Relaxed structures: amorphous Zr39Ti29Si17Y15 oxide

A learned potential made each cell by melting and quenching, and DFT then relaxed it at 0 K.

A cell of the glass, with its volume free (O67Si6Ti10Y6Zr13), relaxed in r2SCAN+rVV10:
102
Lattice="10.9225 0 0 0 10.9225 0 0 0 10.9225" pbc="T T T"
O 2.266 3.344 0.041
O 10.466 4.216 0.054
Zr 8.083 7.991 0.271
O 8.492 2.323 0.552
O 1.671 6.427 0.557
O 9.741 6.748 0.631
O 6.811 6.362 0.727
O 4.312 8.745 1.029
O 2.275 0.496 1.086
Ti 9.88 1.351 1.264
Zr 6.279 1.986 1.374
O 0.597 8.751 1.531
Ti 10.287 5.216 1.622
O 4.388 1.797 1.903
O 6.113 10.599 1.9
O 9.453 10.684 1.901
O 7.929 8.655 2.089
O 0.982 4.416 2.244
Si 4.901 9.55 2.245
O 3.944 5.714 2.317
Si 3.113 0.934 2.416
O 6.594 3.587 2.515
O 8.802 4.926 2.583
Ti 2.248 5.946 2.559
Ti 7.814 10.312 2.74
O 10.243 2.321 2.76
Y 6.164 5.657 2.791
O 7.631 1.327 2.908
O 10.878 6.577 3.048
O 3.746 10.435 3.073
Ti 0.57 8.332 3.292
O 2.214 1.74 3.464
O 2.311 7.697 3.542
O 5.327 8.534 3.483
Zr 8.323 3.112 3.704
Zr 0.855 3.149 4
O 7.397 7.049 3.959
O 0.845 10.023 3.996
O 2.096 4.96 4.234
O 7.281 9.81 4.48
Y 9.31 6.064 4.634
O 10.03 3.954 4.714
Si 6.659 8.221 4.775
O 7.279 4.643 4.853
O 9.971 8.275 4.885
Zr 3.748 8.902 5.033
O 0.344 1.526 5.564
O 7.879 2.293 5.567
Ti 1.019 10.763 5.578
O 5.373 7.645 5.691
Si 2.036 5.097 5.841
O 2.832 10.744 5.762
O 1.599 3.554 6.142
O 7.677 8.174 6.241
Si 9.23 8.772 6.246
O 5.133 10.011 6.239
Y 7.063 0.422 6.283
O 0.88 6.115 6.322
O 3.543 5.371 6.351
O 2.785 8.064 6.481
Zr 7.54 3.947 6.725
O 9.118 10.316 6.686
O 8.943 5.43 6.842
O 0.712 9.632 6.997
O 5.167 1.593 7.139
Ti 0.655 2.333 7.324
O 9.902 7.91 7.496
Zr 3.838 0.079 7.585
Zr 1.184 7.674 7.627
O 9.971 1.689 7.885
O 5.921 4.571 7.907
Y 5.954 8.373 7.859
Ti 4.055 5.324 8.073
O 1.636 1.003 8.166
O 6.687 10.45 8.217
O 7.479 2.502 8.322
Ti 9.253 6.269 8.442
O 0.396 3.628 8.647
O 4.104 9.315 8.693
Y 10.399 10.493 8.727
O 3.602 3.789 8.767
O 2.511 6.246 8.792
Zr 5.393 2.519 8.949
O 7.724 7.113 9.092
O 10.919 6.416 9.208
O 5.054 6.629 9.218
O 8.479 4.687 9.28
O 3.871 1.169 9.396
Zr 9.288 2.709 9.56
O 1.366 8.693 9.559
O 8.651 0.434 9.729
Si 7.138 10.815 9.727
Zr 6.618 5.373 9.938
Zr 1.336 4.828 10.028
Y 3.421 7.932 10.245
O 9.734 8.912 10.25
Zr 2.11 1.552 10.35
O 6.223 1.082 10.357
O 6.879 9.39 10.44
O 10.906 1.35 10.546
O 5.935 3.651 10.676
Ti 0.22 7.909 10.899

A cell of the glass, with its volume free (O66Si6Ti10Y4Zr14), relaxed in r2SCAN+rVV10:
100
Lattice="10.7848 0 0 0 10.7848 0 0 0 10.7848" pbc="T T T"
O 7.099 9.119 0.198
O 9.387 7.856 0.342
O 1.83 9.544 0.271
Zr 8.849 9.898 0.458
O 7.005 5.228 0.65
Zr 8.79 4.024 0.684
Ti 3.166 8.432 0.748
O 8.366 2.184 1.044
O 2.577 4.115 1.131
Zr 5.738 10.127 1.258
O 9.73 5.698 1.423
Si 5.948 6.461 1.361
O 2.689 6.724 1.403
O 0.058 3.459 1.547
O 3.8 0.569 1.574
O 5.015 8.007 1.704
O 5.619 2.922 2.022
O 7.458 0.162 2.157
Zr 1.078 5.366 2.241
O 4.874 5.546 2.204
Ti 9.45 7.376 2.301
O 7.16 7.007 2.41
O 9.497 9.255 2.426
Ti 7.184 2.266 2.474
O 2.876 9.018 2.563
O 0.466 0.669 2.711
O 0.457 7.318 2.755
O 8.208 3.901 2.862
Ti 0.419 2.361 3.131
Zr 4.017 3.711 3.06
Zr 3.754 7.163 3.313
Ti 3.782 0.253 3.404
O 2.074 2.851 3.377
O 5.358 10.153 3.365
Y 0.873 9.443 3.458
O 2.664 5.405 3.665
O 8.922 6.535 3.9
O 4.363 1.813 4.038
O 0.066 4.693 4.004
Si 7.17 7.077 4.122
Zr 7.509 10.475 4.237
O 7.273 1.821 4.253
O 5.451 7.035 4.456
O 7.525 8.567 4.581
O 5.045 4.243 4.734
Zr 8.801 4.56 4.671
O 2.443 10.596 4.697
O 10.22 2.419 4.831
O 2.614 7.903 4.849
O 9.304 10.764 5.2
O 7.318 5.91 5.327
O 6.244 0.06 5.835
Y 5.706 2.318 5.826
Ti 0.946 4.646 5.753
Si 10.038 1.215 5.928
Zr 5.505 5.594 6.207
O 7.501 3.754 6.411
Si 2.581 7.409 6.373
O 10.01 4.683 6.522
O 1.598 6.137 6.484
O 0.589 0.649 6.684
O 3.663 1.659 6.665
O 1.786 3.405 6.65
Zr 2.621 10.771 6.712
O 4.062 6.974 6.938
O 1.979 8.674 7.202
O 9.327 1.905 7.269
O 4.747 3.969 7.256
Si 6.002 10.418 7.375
O 4.418 9.962 7.535
Ti 3.298 3.112 7.86
Zr 8.812 3.802 7.913
O 6.785 9.184 7.996
O 6.342 1.108 8.081
O 6.277 6.007 8.161
O 1.936 10.724 8.724
O 10.767 7.269 8.801
Y 5.17 8.038 8.779
Y 10.605 1.019 8.954
O 3.75 1.95 9.186
O 2.183 4.097 9.213
Zr 1.232 8.787 9.179
O 7.26 3.131 9.445
O 8.772 5.261 9.501
Si 6.964 1.455 9.588
O 10.206 3.189 9.679
Ti 6.242 4.955 9.681
O 2.846 7.473 9.716
O 8.4 0.687 9.764
O 10.354 9.853 9.79
O 4.665 4.263 9.889
Ti 10.062 6.436 10.17
Zr 3.178 0.569 10.38
O 4.355 9.532 10.44
Zr 3.154 5.493 10.482
O 1.387 1.654 10.606
Ti 1.077 3.413 10.608
O 5.301 6.587 10.551
O 5.9 0.956 10.693
O 0.886 5.566 10.769

A cell of the glass, with its volume free (O67Si6Ti10Y6Zr13), relaxed in r2SCAN+rVV10:
102
Lattice="10.9053 0 0 0 10.9053 0 0 0 10.9053" pbc="T T T"
O 5.319 2.088 0.207
O 7.919 1.696 0.319
Ti 6.752 3.301 0.323
O 3.327 3.707 0.331
Zr 1.352 4.29 0.25
Zr 4.542 5.616 0.292
Y 10.167 1.57 0.541
O 6.517 10.206 0.746
O 10.597 5.689 0.758
Y 4.744 9.063 0.781
O 2.519 9.053 0.857
O 0.6 10.824 0.908
O 8.428 4.189 0.984
Si 7.385 0.488 1.305
O 3.167 1.009 1.262
O 9.801 8.43 1.298
Y 1.119 7.393 1.406
O 5.616 4.223 1.537
O 0.329 3.235 1.658
O 8.818 0.03 1.941
O 4.893 7.007 2.001
Ti 9.789 4.357 2.18
O 2.052 5.472 2.229
Y 4.573 2.384 2.4
Zr 2.025 10.535 2.416
O 6.634 1.395 2.463
Ti 9.987 9.629 2.727
O 3.986 9.731 2.783
O 0.83 8.911 3.005
O 9.183 2.983 3.232
O 10.869 0.42 3.331
O 9.562 5.643 3.466
O 2.878 3.118 3.64
Si 5.195 6.856 3.596
Ti 2.428 4.839 3.884
O 8.994 8.651 3.862
O 6.614 6.065 3.966
Zr 7.569 1.96 4.244
O 2.833 0.412 4.254
O 4.185 5.728 4.27
O 5.616 2.694 4.376
O 5.368 8.23 4.44
Zr 8.404 6.91 4.551
Ti 4.09 9.685 4.633
O 0.918 4.81 4.809
O 7.429 0.071 4.921
Si 10.678 0.933 4.862
O 0.736 2.247 5.019
O 7.788 3.92 5.2
Zr 9.984 3.874 5.261
Zr 5.768 4.46 5.335
O 9.339 1.706 5.373
O 2.818 8.691 5.44
Zr 2.636 1.955 5.57
O 0.21 10.572 5.729
O 5.044 10.646 5.866
O 3.726 3.698 6.001
O 9.522 5.894 5.963
O 8.046 7.949 6.417
Zr 7.062 9.92 6.492
Zr 1.408 9.35 6.725
O 5.777 5.834 6.952
O 2.81 0.148 7.062
O 6.098 3.348 7.117
O 10.211 3.551 7.218
O 0.13 7.786 7.207
O 1.812 2.591 7.4
Ti 9.372 6.895 7.424
O 2.721 6.055 7.459
O 8.644 10.46 7.558
O 5.436 9.163 7.806
O 6.18 0.693 7.898
Zr 3.158 4.106 7.893
Ti 4.416 10.693 7.893
Y 4.452 7.281 8.116
O 8.108 5.539 8.237
Si 5.9 2.215 8.266
O 0.35 10.268 8.328
Ti 6.474 4.828 8.425
O 2.511 8.544 8.439
Ti 0.262 2.892 8.533
O 4.291 2.275 8.619
Si 9.757 10.785 8.639
O 10.392 5.985 8.756
Zr 1.338 6.731 8.818
O 1.49 4.47 9.044
O 10.007 1.418 9.076
O 4.611 5.024 9.122
O 6.878 3.02 9.284
O 3.876 10.82 9.735
O 8.695 7.44 10.022
Y 1.739 10.157 10.028
O 1.673 1.96 10.098
O 10.34 3.651 10.111
O 9.355 10.046 10.072
Zr 9.013 5.38 10.211
O 0.373 8.181 10.19
O 4.868 7.381 10.265
O 6.762 5.152 10.364
Ti 3.501 1.813 10.529
Si 9.709 8.542 10.589
O 2.363 6.229 10.656

A cell of the glass, with its volume free (O66Si6Ti10Y4Zr14), relaxed in r2SCAN+rVV10:
100
Lattice="10.8912 0 0 0 10.8912 0 0 0 10.8912" pbc="T T T"
Y 5.23 6.813 0
Si 7.26 3.922 0.064
O 8.011 10.709 0.056
Ti 0.276 3.316 0.197
O 5.822 4.614 0.233
Si 3.913 0.343 0.446
O 4.041 1.938 0.446
O 0.307 5.25 0.362
O 8.515 4.878 0.476
O 2.233 7.525 0.504
Zr 8.29 8.681 0.568
O 7.428 2.369 0.655
O 9.812 7.239 0.735
O 1.999 3.583 1.067
O 7.127 7.148 1.23
O 2.762 10.452 1.305
O 5.239 10.736 1.295
Zr 2.13 5.589 1.356
Y 0.939 9.034 1.593
Zr 7.1 0.689 1.813
O 10.241 3.481 1.909
O 4.926 7.976 1.901
O 9.66 9.472 1.896
Zr 9.782 5.589 2.106
O 7.178 9.467 2.403
O 0.764 6.4 2.674
O 9.045 0.985 2.782
Zr 3.958 9.599 2.822
O 3.533 5.684 2.913
Ti 6.546 7.803 2.881
Si 9.93 10.534 3.113
O 0.611 10.642 3.09
O 6.348 1.878 3.194
O 2.372 8.436 3.23
O 8.728 6.962 3.263
Ti 9.851 2.643 3.693
O 6.095 5.944 3.804
O 4.075 0.433 3.908
Si 4.671 5.147 3.926
O 9.889 4.623 4.108
O 0.577 2.202 4.223
O 4.731 3.596 4.308
O 4.859 8.608 4.384
Ti 5.219 1.631 4.538
Zr 2.24 6.833 4.477
O 9.406 9.917 4.558
O 1.654 4.874 4.843
O 7.154 8.199 4.903
Zr 9.22 7.863 4.961
O 6.46 0.077 5.136
O 8.875 2.265 5.131
Si 0.111 5.119 5.206
O 0.087 6.788 5.223
O 4.166 5.782 5.396
Ti 1.606 1.425 5.535
O 3.14 2.268 5.745
Ti 5.85 9.382 5.714
O 1.911 10.517 5.724
Ti 6.345 6.293 5.82
O 2.547 7.935 6.06
O 8.202 6.385 6.23
Y 8.459 0.396 6.251
O 5.522 2.138 6.431
Zr 4.091 3.881 6.518
O 10.571 4.508 6.636
Si 2.651 9.418 6.639
O 6.253 4.682 6.667
O 4.252 9.79 6.921
O 0.718 1.953 7.035
O 9.462 8.678 6.959
O 5.882 7.486 7.085
Y 8.482 4.299 7.4
O 6.94 9.749 7.37
O 2.405 4.409 7.533
O 8 2.058 7.62
Ti 0.896 3.543 7.962
Zr 7.822 7.873 7.981
O 1.83 9.427 8.04
Ti 6.146 2.278 8.136
O 9.554 0.155 8.367
O 4.627 3.35 8.537
Zr 10.679 9.446 8.531
O 8.294 6.044 8.777
Zr 5.239 9.659 8.809
O 0.723 7.149 8.95
O 6.186 0.784 9.078
O 10.356 4.193 9.118
O 3.976 8.041 9.335
O 7.418 3.421 9.368
O 9.199 8.378 9.517
O 1.648 2.905 9.591
Zr 8.488 1.367 9.705
Ti 2.127 8.143 9.685
Zr 10.017 6.221 9.85
O 6.597 8.391 9.752
O 3.865 10.658 9.836
Zr 3.485 3.478 10.269
O 0.82 9.433 10.292
O 10.151 1.893 10.582
O 3.438 5.43 10.667

A cell of the glass, with its volume free (O65Si5Ti10Y6Zr13), relaxed in r2SCAN+rVV10:
99
Lattice="10.7079 0 0 0 10.7079 0 0 0 10.7079" pbc="T T T"
O 2.374 1.985 0.074
Ti 9.624 6.432 0.146
O 10.241 10.445 0.137
Ti 6.818 7.662 0.314
O 7.547 9.418 0.314
O 0.703 5.76 0.422
O 5.136 8.358 0.656
O 0.309 8.157 0.978
O 2.835 7.235 1.109
O 8.794 2.043 1.203
O 6.041 6.061 1.166
O 8.458 7.286 1.295
Y 0.46 1.422 1.377
Si 1.286 6.946 1.437
Zr 9.217 9.379 1.572
O 5.677 0.907 1.651
Y 4.162 2.593 1.736
O 2.172 4.052 1.985
O 7.888 4.462 2.436
Si 6.421 5.149 2.462
O 2.344 1.281 2.609
Y 4.48 7.51 2.62
Ti 8.697 2.867 2.807
O 10.164 0.181 2.926
O 5.275 4.091 2.897
O 0.878 6.404 2.902
O 7.766 10.02 2.938
O 10.499 3.205 3.056
Ti 6.081 0.105 3.271
O 5.234 9.338 3.326
O 9.715 8.446 3.381
O 6.37 6.385 3.585
Zr 1.176 4.499 3.758
Si 2.824 1.566 4.082
O 7.964 1.776 4.057
O 3.556 5.95 4.138
O 2.804 8.422 4.116
O 4.44 1.227 4.161
O 2.779 3.188 4.446
Zr 9.095 10.305 4.535
Ti 10.388 7.571 4.742
O 9.368 6.047 4.802
Si 2.697 7.067 4.955
Ti 4.34 4.571 5.336
O 1.265 6.342 5.258
Zr 7.398 6.527 5.32
O 6.96 10.507 5.291
O 2.181 0.88 5.41
O 0.423 9.216 5.442
O 7.94 4.335 5.572
O 0.252 4.001 5.69
O 8.741 8.282 5.716
O 5.397 3.103 5.773
O 5.548 5.748 6.12
Zr 2.284 9.603 6.111
Y 7.535 2.346 6.211
O 9.355 0.893 6.275
O 4.361 10.115 6.321
Zr 4.378 1.491 6.379
O 3.092 4.793 6.535
O 2.937 7.596 6.497
Ti 9.468 4.86 6.556
O 6.417 7.978 6.736
Ti 6.196 9.843 6.775
Y 0.971 2.709 7.28
O 7.941 6.068 7.307
O 10.453 6.388 7.332
O 6.017 1.067 7.395
Zr 1.72 6.155 7.603
O 2.989 1.914 7.739
O 9.4 3.491 7.81
Zr 8.536 7.989 7.874
O 10.128 9.393 7.937
Ti 9.434 0.399 8.041
Ti 5.845 6.184 7.971
O 7.622 9.848 8.094
O 2.101 9.923 8.057
O 5.725 4.408 8.525
O 0.289 1.096 8.583
O 1.582 4.425 8.644
O 4.352 6.834 8.69
O 8.223 1.451 9.051
O 1.804 7.477 9.172
O 6.922 7.284 9.264
O 4.666 10.014 9.324
Zr 3.103 0.681 9.382
O 9.658 7.713 9.6
Zr 0.609 9.166 9.604
O 4.807 1.935 9.708
Si 5.345 3.507 9.824
Zr 3.666 8.301 9.977
Y 6.496 0.478 10.131
Zr 8.812 3.142 10.051
O 8.717 5.152 10.119
O 6.736 3.183 10.604
O 2.335 9.832 10.57
O 0.046 3.152 10.656
Zr 1.892 4.029 10.653
O 4.088 4.129 10.678

A cell of the glass, with its volume free (O64Si6Ti10Y4Zr13), relaxed in r2SCAN+rVV10:
97
Lattice="10.6045 0 0 0 10.6045 0 0 0 10.6045" pbc="T T T"
O 8.047 0.03 0.105
Y 5.665 0.904 0.314
O 0.256 5.122 0.278
Si 2.186 1.634 0.443
Ti 8.622 7.557 0.356
O 0.842 0.744 0.693
O 1.723 7.322 0.757
O 8.344 5.881 0.996
O 4.962 2.897 1.05
O 2.717 4.753 1.111
Zr 0.735 9.244 1.111
O 4.291 7.971 1.347
O 9.615 2.977 1.41
O 7.161 8.12 1.36
Ti 9.719 4.83 1.692
Ti 3.116 6.558 1.704
O 9.605 8.235 1.814
O 2.552 2.132 1.962
O 7.474 1.308 2.315
Ti 3.971 3.516 2.3
Zr 8.136 9.79 2.278
O 5.215 10.493 2.336
O 4.75 5.347 2.521
O 9.954 10.491 2.545
Zr 6.718 6.135 2.639
O 2.143 9.687 2.621
O 8.066 4.399 2.829
Ti 8.546 2.656 3.12
O 10.591 5.527 3.112
Y 1.069 0.956 3.234
O 2.763 7.059 3.306
Zr 3.949 9.06 3.409
O 4.68 2.554 3.756
O 10.263 2.637 3.829
O 8.05 7.243 3.806
O 5.519 7.642 3.795
Zr 6.03 0.952 3.964
O 7.375 9.872 4.16
O 2.655 4.222 4.274
O 7.505 2.52 4.607
O 6.455 5.279 4.583
Zr 9.781 6.654 4.615
Y 4.127 5.948 4.795
O 4.691 10.352 4.907
O 1.917 1.774 5.017
Zr 0.911 3.648 5.09
O 0.138 8.226 5.256
O 3.314 8.276 5.322
Zr 6.819 8.163 5.372
Zr 3.627 2.494 5.74
Ti 6.451 3.763 5.665
O 10.302 5.125 5.761
O 5.682 1.814 5.978
O 4.71 4.198 6.063
O 10.584 0.043 6.202
O 8.292 7.003 6.381
O 5.378 7.296 6.545
O 10.33 2.605 6.612
Si 0.142 9.086 6.622
O 2.972 6.144 6.903
O 6.727 9.667 6.862
O 2.288 3.685 6.958
Ti 3.722 7.925 7.007
Ti 5.267 0.391 7.144
O 7.243 3.926 7.251
Si 10.439 1.199 7.373
O 3.635 1.311 7.423
O 1.502 8.759 7.505
O 9.403 8.841 7.554
Y 9.481 4.4 7.685
Si 3.085 4.811 7.843
O 4.041 9.614 7.779
Si 8.795 7.207 7.988
O 10.327 6.555 8.158
O 1.136 0.917 8.307
O 9.12 0.878 8.332
O 6.185 0.897 8.616
O 4.467 4.426 8.6
O 8.048 5.773 8.686
Zr 7.687 10.004 8.67
Ti 2.622 10.559 8.652
O 2.032 5.272 9.102
O 3.6 7.465 9.132
Zr 6.405 4.607 9.199
Zr 1.346 7.456 9.241
O 7.892 8.026 9.181
O 10.011 3.157 9.262
O 1.933 9.394 9.935
O 5.802 9.378 9.888
O 7.235 2.988 10.135
O 10.271 8.276 10.123
O 3.391 0.866 10.238
O 1.843 2.926 10.155
Zr 8.98 2.011 10.329
Ti 5.037 7.814 10.257
O 5.869 6.145 10.415
Si 1.673 4.468 10.493
